Relaxed structures from a DFT study of these cases:
- solid Ta(C5H15N2Si)2(C7H7)(NtBu) (C5H15N2Si has SMILES CN(C)[N-][Si](C)(C)C, C7H7 has SMILES [CH2-]c1ccccc1); molecular crystal, 4 formula units per primitive cell
- gaseous Ta(C5H15N2Si)2(C7H7)(NtBu) (C5H15N2Si has SMILES CN(C)[N-][Si](C)(C)C, C7H7 has SMILES [CH2-]c1ccccc1); 4 formula units per primitive cell

They can include metastable forms, forms that only their symmetry keeps from distorting, and reference structures, such as a clean host or a free molecule. Many lattices were held, and may come from another functional.

The crystal (TaSi2C21H46N5), relaxed in rev-vdW-DF2 with the lattice free:
{"group": "P2_1/c", "cell": {"a": 17.487, "b": 10.303, "c": 15.65, "beta": 94.53}, "sites": [["C", "4e", 0.0261, 0.2087, 0.5109], ["C", "4e", 0.0412, 0.2027, 0.7072], ["C", "4e", 0.0468, 0.0362, 0.1117], ["C", "4e", 0.1252, 0.6675, 0.1628], ["C", "4e", 0.1616, 0.6011, 0.3154], ["C", "4e", 0.1912, 0.6205, 0.2262], ["C", "4e", 0.1931, 0.506, 0.8974], ["C", "4e", 0.2174, 0.1389, 0.9864], ["C", "4e", 0.2423, 0.0283, 0.1227], ["C", "4e", 0.2557, 0.7228, 0.232], ["C", "4e", 0.2919, 0.7198, 0.9872], ["C", "4e", 0.3276, 0.235, 0.7523], ["C", "4e", 0.3703, 0.5285, 0.8779], ["C", "4e", 0.3862, 0.0543, 0.8449], ["C", "4e", 0.3948, 0.1673, 0.7957], ["C", "4e", 0.4166, 0.513, 0.1172], ["C", "4e", 0.4182, 0.2003, 0.5489], ["C", "4e", 0.4492, 0.51, 0.3852], ["C", "4e", 0.4664, 0.647, 0.6722], ["C", "4e", 0.4702, 0.2124, 0.7885], ["C", "4e", 0.4764, 0.5357, 0.6233], ["H", "4e", 0.0162, 0.5271, 0.3923], ["H", "4e", 0.0215, 0.6893, 0.7979], ["H", "4e", 0.0368, 0.7178, 0.9902], ["H", "4e", 0.04, 0.1043, 0.5095], ["H", "4e", 0.044, 0.2471, 0.9514], ["H", "4e", 0.0574, 0.2419, 0.2662], ["H", "4e", 0.0672, 0.519, 0.5576], ["H", "4e", 0.0685, 0.1065, 0.7136], ["H", "4e", 0.0694, 0.5107, 0.6718], ["H", "4e", 0.0774, 0.5974, 0.1591], ["H", "4e", 0.1028, 0.7377, 0.6819], ["H", "4e", 0.1169, 0.5257, 0.3124], ["H", "4e", 0.1373, 0.6916, 0.3397], ["H", "4e", 0.1454, 0.6768, 0.0982], ["H", "4e", 0.1513, 0.0067, 0.446], ["H", "4e", 0.1649, 0.0815, 0.9688], ["H", "4e", 0.1719, 0.5849, 0.8542], ["H", "4e", 0.1937, 0.0842, 0.3594], ["H", "4e", 0.1953, 0.5405, 0.6046], ["H", "4e", 0.2086, 0.5694, 0.3614], ["H", "4e", 0.2124, 0.2352, 0.9564], ["H", "4e", 0.2353, 0.6835, 0.7555], ["H", "4e", 0.2425, 0.7441, 0.0239], ["H", "4e", 0.2461, 0.0428, 0.1924], ["H", "4e", 0.2668, 0.0881, 0.9625], ["H", "4e", 0.2766, 0.7384, 0.1682], ["H", "4e", 0.2828, 0.2485, 0.2975], ["H", "4e", 0.2894, 0.7167, 0.4303], ["H", "4e", 0.2964, 0.5144, 0.6042], ["H", "4e", 0.3044, 0.6894, 0.2756], ["H", "4e", 0.3283, 0.016, 0.8494], ["H", "4e", 0.3449, 0.7438, 0.027], ["H", "4e", 0.3455, 0.1694, 0.2288], ["H", "4e", 0.3565, 0.5818, 0.8176], ["H", "4e", 0.3786, 0.5827, 0.1459], ["H", "4e", 0.381, 0.2196, 0.0249], ["H", "4e", 0.382, 0.0731, 0.3617], ["H", "4e", 0.4087, 0.6838, 0.6798], ["H", "4e", 0.4236, 0.5713, 0.9082], ["H", "4e", 0.4269, 0.0148, 0.0918], ["H", "4e", 0.4403, 0.5965, 0.4238], ["H", "4e", 0.4448, 0.5601, 0.0645], ["H", "4e", 0.4485, 0.1613, 0.495], ["H", "4e", 0.4604, 0.236, 0.5994], ["H", "4e", 0.4607, 0.0196, 0.6665], ["H", "4e", 0.4789, 0.1991, 0.2516], ["N", "4e", 0.1737, 0.2352, 0.1165], ["N", "4e", 0.2212, 0.5007, 0.1961], ["N", "4e", 0.2305, 0.1541, 0.0796], ["N", "4e", 0.3014, 0.0696, 0.5337], ["N", "4e", 0.3707, 0.0997, 0.5855], ["Si", "4e", 0.0734, 0.2133, 0.1101], ["Si", "4e", 0.2906, 0.5447, 0.9512], ["Ta", "4e", 0.2591, 0.1387, 0.6434]]}

A free molecule (21 C, 46 H, 5 N, 2 Si and 1 Ta atoms), relaxed in rev-vdW-DF2:
75
pbc="F F F"
H -5.126 1.493 4.12
H -5.292 0.026 2.105
H -3.391 3.289 4.181
H -3.7 0.301 0.224
H -1.832 3.582 2.279
H -0.456 -2.767 -2.603
H -1.517 -4.077 -2.008
H -0.203 -3.442 -0.972
H -1.868 -2.995 0.874
H -3.205 -3.599 -0.145
H -3.292 -1.965 0.578
H -3.684 -0.984 -1.749
H -3.577 -2.616 -2.47
H -2.522 -1.299 -3.06
H 1.442 1.281 3.585
H 0.086 2.345 3.071
H 1.517 2.137 2.007
H -1.213 -1.018 2.402
H -0.201 -0.584 3.831
H -1.52 0.51 3.281
H 1.479 4.056 -0.346
H 0.278 3.497 -1.551
H 1.991 3.729 -2.032
H 3.115 0.761 -0.145
H 3.301 2.488 0.277
H 3.632 1.953 -1.399
H 2.248 -2.46 -0.506
H 3.477 -3.205 0.544
H 3.67 -1.52 0.006
H 1.571 -4.037 2.633
H 0.36 -2.954 3.352
H 0.198 -3.469 1.655
H 3.781 -2.089 3.528
H 2.583 -0.942 4.158
H 3.788 -0.398 2.964
H 3.188 -1.002 -4.329
H 2.488 -1.631 -2.816
H 3.779 -0.409 -2.758
H -0.414 -0.821 -3.718
H 0.324 -0.352 -5.274
H -0.694 0.806 -4.373
H 3.189 2.518 -3.78
H 1.547 2.938 -4.336
H 2.554 1.817 -5.279
H -1.085 3.017 0.122
H -2.123 2.049 -0.967
N -1.173 -0.945 -0.74
C -4.435 1.622 3.285
C -4.523 0.801 2.155
C -3.46 2.621 3.319
C -3.636 0.96 1.094
C -2.577 2.781 2.249
C -2.626 1.941 1.119
N 1.079 -0.326 1.293
N 1.012 1.029 -1.731
C -0.969 -3.166 -1.715
C -2.617 -2.705 0.121
C -2.992 -1.733 -2.165
C -1.923 -2.111 -1.121
C 0.851 1.638 2.721
C -0.742 -0.191 2.948
C 1.319 3.402 -1.218
C 2.989 1.786 -0.513
C 2.934 -2.269 0.335
C 0.92 -3.169 2.43
C 3.136 -1.238 3.252
C 2.878 -0.725 -3.307
C 0.056 0.007 -4.267
C 2.279 2.12 -4.254
C -1.63 2.062 0.024
N 0.187 0.513 2.045
N 1.574 2.011 -0.822
Si 1.972 -1.716 1.848
Si 1.568 0.624 -3.354
Ta -0.12 0.417 -0.195

A free molecule (21 C, 46 H, 5 N, 2 Si and 1 Ta atoms), relaxed in rev-vdW-DF2:
75
pbc="F F F"
H -3.277 -3.879 4.444
H -0.812 -4.264 4.576
H -4.125 -1.706 3.551
H 0.766 -2.524 3.792
H -2.537 0.013 2.73
H -1.859 2.918 -1.646
H -3.592 2.557 -1.892
H -2.348 1.357 -2.354
H -3.498 -0.391 -0.94
H -4.741 0.79 -0.44
H -3.797 -0.099 0.792
H -3.109 2.13 1.839
H -4.042 3.013 0.597
H -2.308 3.373 0.848
H 2.268 -2.347 0.477
H 1.429 -3.804 -0.157
H 1.216 -3.317 1.561
H -1.891 -2.166 -0.007
H -1.052 -3.708 -0.421
H -1.213 -3.19 1.294
H 3.829 -0.222 2.001
H 2.739 1.131 2.431
H 4.215 1.442 1.461
H 2.81 -0.189 -1.539
H 4.042 -0.809 -0.401
H 4.149 0.883 -0.975
H -2.157 -3.011 -2.533
H -1.904 -2.252 -4.12
H -2.399 -1.257 -2.73
H 0.901 -3.531 -4.219
H 2.111 -3.165 -2.963
H 0.711 -4.199 -2.586
H 0.333 -0.43 -4.729
H 1.661 -0.093 -3.593
H 0.052 0.618 -3.318
H 2.269 4.149 -2.766
H 1.137 2.775 -2.813
H 2.89 2.482 -2.769
H -0.356 3.812 -0.245
H 0.709 5.24 -0.342
H 0.597 4.299 1.173
H 4.52 3.214 -0.171
H 3.659 3.854 1.255
H 3.788 4.828 -0.227
H 1.208 -0.375 2.945
H -0.061 0.886 2.976
N -1.396 0.929 0.125
C -2.579 -3.116 4.095
C -1.2 -3.33 4.162
C -3.05 -1.898 3.593
C -0.312 -2.351 3.713
C -2.16 -0.927 3.139
C -0.767 -1.134 3.169
N 0.397 -1.322 -1.013
N 1.656 1.523 0.122
C -2.619 2.122 -1.61
C -3.746 0.382 -0.196
C -3.06 2.57 0.831
C -2.678 1.494 -0.203
C 1.351 -2.945 0.535
C -1.068 -2.838 0.263
C 3.394 0.727 1.65
C 3.449 0.074 -0.688
C -1.771 -2.11 -3.034
C 1.035 -3.307 -3.148
C 0.58 -0.285 -3.665
C 2.087 3.131 -2.385
C 0.612 4.224 0.074
C 3.648 3.802 0.155
C 0.181 -0.133 2.617
N 0.204 -2.096 0.182
N 2.602 0.468 0.442
Si 0.047 -1.778 -2.66
Si 2.015 3.131 -0.505
Ta 0.214 0.157 0.393
